Relaxed point defects in CdAl4Sb4S (R3m)

Each is one defect in a periodic cell, named by the atoms that it adds and removes. Nearby atoms may have rearranged, and its site needn't be the most stable one. Unless it was free, the lattice is the bulk crystal's, which may come from another functional.

One interstitial H atom (Al28Cd7HS7Sb28, charge -1), loosely relaxed in r2SCAN+rVV10:
71
Lattice="-10.8115 3.7452 0 -2.1623 11.2357 0 -2.1623 -1.2484 -17.5095" pbc="T T T"
Cd -8.636 2.446 -17.481
Cd -4.343 2.539 -17.487
Cd -6.591 6.148 -17.505
Cd -10.813 6.264 -17.476
Cd -12.992 9.943 -17.474
Cd -4.38 9.962 -17.209
S -6.735 8.608 -16.749
S -6.472 1.242 -16.584
S -8.705 4.931 -16.578
S -4.369 5.01 -16.581
S -12.994 5.13 -16.596
S -10.849 8.729 -16.561
S -12.879 12.397 -16.591
H -4.686 9.795 -15.271
Al -6.085 8.967 -14.602
Al -6.494 1.267 -14.309
Al -12.976 4.995 -14.329
Al -4.293 4.965 -14.307
Al -8.645 5.065 -14.297
Al -10.711 8.705 -14.282
Al -12.941 12.449 -14.324
Sb -10.801 3.744 -13.458
Sb -8.419 7.606 -13.528
Sb -4.339 0.073 -13.398
Sb -6.49 3.768 -13.423
Sb -4.264 7.448 -13.403
Sb -12.918 7.499 -13.419
Sb -10.781 11.227 -13.419
Al -8.627 7.488 -10.869
Al -10.816 3.743 -10.794
Al -6.475 3.741 -10.753
Al -12.958 7.488 -10.757
Al -10.794 11.234 -10.758
Al -4.323 7.47 -10.747
Al -6.495 11.233 -10.746
Sb -8.653 2.51 -9.866
Sb -6.502 6.249 -9.854
Sb -10.779 6.251 -9.89
Sb -8.646 9.966 -9.861
Sb -4.32 9.99 -9.865
Sb -4.307 2.502 -9.844
Sb -12.958 9.997 -9.843
Al -8.661 2.503 -7.197
Al -4.312 2.487 -7.176
Al -10.804 6.235 -7.213
Al -6.507 6.233 -7.185
Al -12.969 10 -7.174
Al -8.652 9.977 -7.196
Al -4.319 9.986 -7.192
Sb -2.143 1.25 -6.266
Sb -8.665 4.995 -6.256
Sb -4.329 5.002 -6.309
Sb -10.813 8.738 -6.293
Sb -6.485 8.744 -6.297
Sb -12.973 12.506 -6.251
Sb -8.66 12.492 -6.309
Al -2.128 1.223 -3.573
Al -8.691 4.971 -3.566
Al -4.334 4.983 -3.645
Al -10.819 8.728 -3.619
Al -6.491 8.734 -3.623
Al -12.98 12.517 -3.561
Al -8.669 12.484 -3.638
Sb -6.505 11.251 -2.764
Sb -6.491 3.752 -2.737
Sb -2.177 3.75 -2.74
Sb -8.651 7.497 -2.728
Sb -4.331 7.478 -2.75
Sb -10.82 11.232 -2.73
Sb -10.814 3.748 -2.541
Cd -6.607 11.241 -0.007

One interstitial H atom (Al28Cd7HS7Sb28, atomic moments summing to 0.4 μB), loosely relaxed in r2SCAN+rVV10:
71
Lattice="-10.8115 3.7452 0 -2.1623 11.2357 0 -2.1623 -1.2484 -17.5095" pbc="T T T"
Cd -10.837 6.244 -17.453
Cd -6.433 6.252 -17.454
Cd -8.64 10.041 -17.442
S -6.487 1.303 -16.61
S -12.998 5.005 -16.595
S -8.632 5.032 -16.632
S -4.28 5 -16.594
S -10.8 8.755 -16.607
S -6.486 8.759 -16.599
S -12.982 12.512 -16.647
Al -8.635 5.013 -14.366
Al -12.986 12.501 -14.381
Al -6.489 1.263 -14.348
Al -12.982 5.001 -14.328
Al -4.306 4.999 -14.327
Al -10.808 8.75 -14.338
Al -6.483 8.75 -14.329
Sb -10.793 3.771 -13.492
Sb -6.482 3.757 -13.474
Sb -4.317 7.51 -13.45
Sb -10.832 11.268 -13.492
Sb -4.332 0.021 -13.441
Sb -12.961 7.505 -13.436
Sb -8.647 7.51 -13.446
Al -6.477 3.728 -10.819
Al -10.773 3.789 -10.834
Al -12.964 7.51 -10.77
Al -8.642 7.516 -10.774
Al -4.318 7.505 -10.779
Al -10.847 11.287 -10.836
Al -6.483 11.255 -10.774
Sb -8.695 10.049 -9.954
Sb -4.275 10.037 -9.956
Sb -8.647 2.532 -9.881
Sb -4.314 2.521 -9.88
Sb -6.482 6.225 -9.938
Sb -10.8 6.275 -9.879
Sb -12.967 10.016 -9.882
Al -6.492 6.165 -7.285
Al -4.254 10.043 -7.305
Al -8.738 10.054 -7.302
Al -8.66 2.512 -7.201
Al -4.322 2.512 -7.209
Al -10.819 6.261 -7.211
Al -12.977 10.001 -7.212
Sb -6.501 8.759 -6.942
Sb -2.167 1.264 -6.307
Sb -8.663 5.021 -6.308
Sb -4.323 5.017 -6.307
Sb -10.816 8.764 -6.307
Sb -12.986 12.502 -6.308
Sb -8.649 12.514 -6.305
H -6.497 8.815 -4.927
Al -2.163 1.263 -3.632
Al -8.651 5.017 -3.633
Al -4.337 5.01 -3.631
Al -10.813 8.769 -3.632
Al -12.987 12.509 -3.633
Al -8.655 12.498 -3.629
Al -6.492 8.771 -3.314
Sb -10.815 3.776 -2.755
Sb -6.498 3.773 -2.757
Sb -2.165 3.777 -2.767
Sb -10.821 11.271 -2.756
Sb -8.698 7.497 -2.688
Sb -4.287 7.492 -2.689
Sb -6.489 11.325 -2.674
Cd -0.016 0.023 0
Cd -6.49 3.78 0
Cd -2.158 3.767 -0.008
Cd -10.792 11.253 0.001

Be in place of one Al atom (Al63BeCd16S16Sb64, charge -1), relaxed in r2SCAN+rVV10:
160
Lattice="-17.2984 0 0 -8.6492 -14.9809 0 -8.6492 4.9936 17.5095" pbc="T T T"
Cd -23.783 -11.224 0.016
Cd -19.46 -11.234 0.007
Cd -15.138 -11.238 0.007
Cd -10.811 -11.228 0.015
Cd -17.296 -7.492 0.007
Cd -12.962 -7.491 0.017
Cd -4.331 -7.482 0.017
Cd -15.127 -3.753 0.016
Cd -19.471 -3.749 0.015
Cd -17.299 0 0.011
Cd -12.966 -0.007 0.016
Cd -8.654 -0.012 0.018
Cd -4.338 -0.007 0.016
Cd -8.645 -7.421 0.064
Cd -10.75 -3.788 0.063
Cd -6.558 -3.784 0.066
S -21.621 -12.484 0.908
S -17.3 -12.487 0.91
S -12.975 -12.484 0.908
S -8.647 -12.483 0.906
S -19.461 -8.736 0.909
S -15.133 -8.74 0.909
S -10.802 -8.737 0.906
S -6.488 -8.733 0.907
S -17.299 -4.995 0.907
S -12.968 -4.996 0.905
S -4.333 -4.987 0.905
S -15.137 -1.25 0.907
S -10.813 -1.261 0.907
S -6.492 -1.256 0.907
S -2.164 -1.247 0.905
S -8.653 -4.999 1.034
Be -8.656 -5.011 3.118
Al -25.944 -12.475 3.177
Al -21.616 -12.482 3.18
Al -17.301 -12.493 3.182
Al -12.98 -12.483 3.18
Al -23.795 -8.664 3.183
Al -19.465 -8.735 3.181
Al -15.126 -8.739 3.181
Al -10.793 -8.675 3.182
Al -21.691 -5.012 3.181
Al -17.299 -4.999 3.179
Al -12.909 -5.023 3.181
Al -15.127 -1.257 3.178
Al -10.754 -1.303 3.183
Al -6.542 -1.296 3.182
Al -19.469 -1.25 3.177
Sb -10.669 -6.164 4.006
Sb -6.632 -6.151 4.008
Sb -8.643 -2.676 4.007
Sb -19.46 -13.764 4.059
Sb -15.14 -13.758 4.061
Sb -23.784 -13.736 4.068
Sb -10.81 -13.73 4.068
Sb -21.641 -9.974 4.059
Sb -17.297 -9.988 4.066
Sb -12.95 -9.977 4.061
Sb -8.643 -9.983 4.06
Sb -19.484 -6.232 4.059
Sb -15.117 -6.236 4.062
Sb -17.301 -2.497 4.068
Sb -12.966 -2.505 4.059
Sb -4.329 -2.498 4.06
Al -25.944 -9.975 6.727
Al -21.619 -9.982 6.73
Al -17.298 -9.988 6.738
Al -12.973 -9.983 6.731
Al -23.798 -6.231 6.661
Al -19.465 -6.245 6.728
Al -15.132 -6.247 6.731
Al -10.796 -6.235 6.661
Al -21.633 -2.502 6.727
Al -17.298 -2.501 6.737
Al -12.962 -2.506 6.727
Al -8.649 -2.514 6.659
Al -19.461 1.25 6.737
Al -15.132 1.249 6.737
Al -10.804 1.245 6.729
Al -6.491 1.248 6.731
Sb -28.106 -11.233 7.632
Sb -23.784 -11.234 7.632
Sb -19.461 -11.239 7.637
Sb -15.134 -11.237 7.637
Sb -25.945 -7.479 7.627
Sb -21.64 -7.48 7.613
Sb -17.299 -7.49 7.636
Sb -12.955 -7.482 7.613
Sb -10.8 -3.753 7.629
Sb -23.794 -3.749 7.626
Sb -19.464 -3.747 7.632
Sb -15.132 -3.748 7.633
Sb -21.624 -0.003 7.633
Sb -17.297 -0.002 7.636
Sb -12.969 -0.006 7.632
Sb -8.646 -0.023 7.612
Al -28.11 -11.237 10.303
Al -23.785 -11.238 10.304
Al -19.461 -11.237 10.309
Al -15.134 -11.236 10.308
Al -25.946 -7.489 10.287
Al -21.628 -7.487 10.283
Al -17.299 -7.489 10.307
Al -12.968 -7.488 10.284
Al -23.787 -3.746 10.286
Al -19.459 -3.744 10.302
Al -15.138 -3.745 10.304
Al -10.809 -3.746 10.288
Al -21.621 0.001 10.304
Al -17.298 -0.001 10.308
Al -12.974 0 10.304
Al -8.648 -0.005 10.283
Sb -28.108 -8.739 11.194
Sb -23.785 -8.739 11.195
Sb -19.466 -8.736 11.199
Sb -15.13 -8.736 11.199
Sb -25.947 -4.995 11.194
Sb -21.624 -4.994 11.194
Sb -17.299 -4.993 11.212
Sb -12.972 -4.995 11.195
Sb -23.785 -1.251 11.194
Sb -19.46 -1.25 11.211
Sb -10.809 -1.251 11.195
Sb -15.136 -1.25 11.212
Sb -21.621 2.495 11.213
Sb -17.298 2.495 11.211
Sb -12.975 2.494 11.214
Sb -8.648 2.489 11.201
Al -28.109 -8.738 13.867
Al -23.79 -8.739 13.868
Al -19.466 -8.734 13.875
Al -15.135 -8.734 13.875
Al -25.948 -4.992 13.862
Al -21.625 -4.989 13.867
Al -17.3 -4.982 13.888
Al -12.975 -4.987 13.868
Al -23.783 -1.248 13.867
Al -19.452 -1.243 13.888
Al -15.147 -1.239 13.888
Al -10.814 -1.247 13.867
Al -21.615 2.494 13.889
Al -17.301 2.489 13.887
Al -12.984 2.494 13.89
Al -8.65 2.497 13.876
Sb -30.271 -9.984 14.764
Sb -25.95 -9.988 14.765
Sb -21.627 -9.985 14.765
Sb -17.3 -9.984 14.759
Sb -28.111 -6.24 14.756
Sb -23.787 -6.241 14.756
Sb -19.465 -6.238 14.764
Sb -15.135 -6.237 14.764
Sb -25.948 -2.496 14.755
Sb -21.622 -2.495 14.764
Sb -17.298 -2.495 14.8
Sb -12.977 -2.492 14.764
Sb -23.786 1.247 14.765
Sb -19.46 1.247 14.798
Sb -10.812 1.247 14.764
Sb -15.141 1.251 14.801
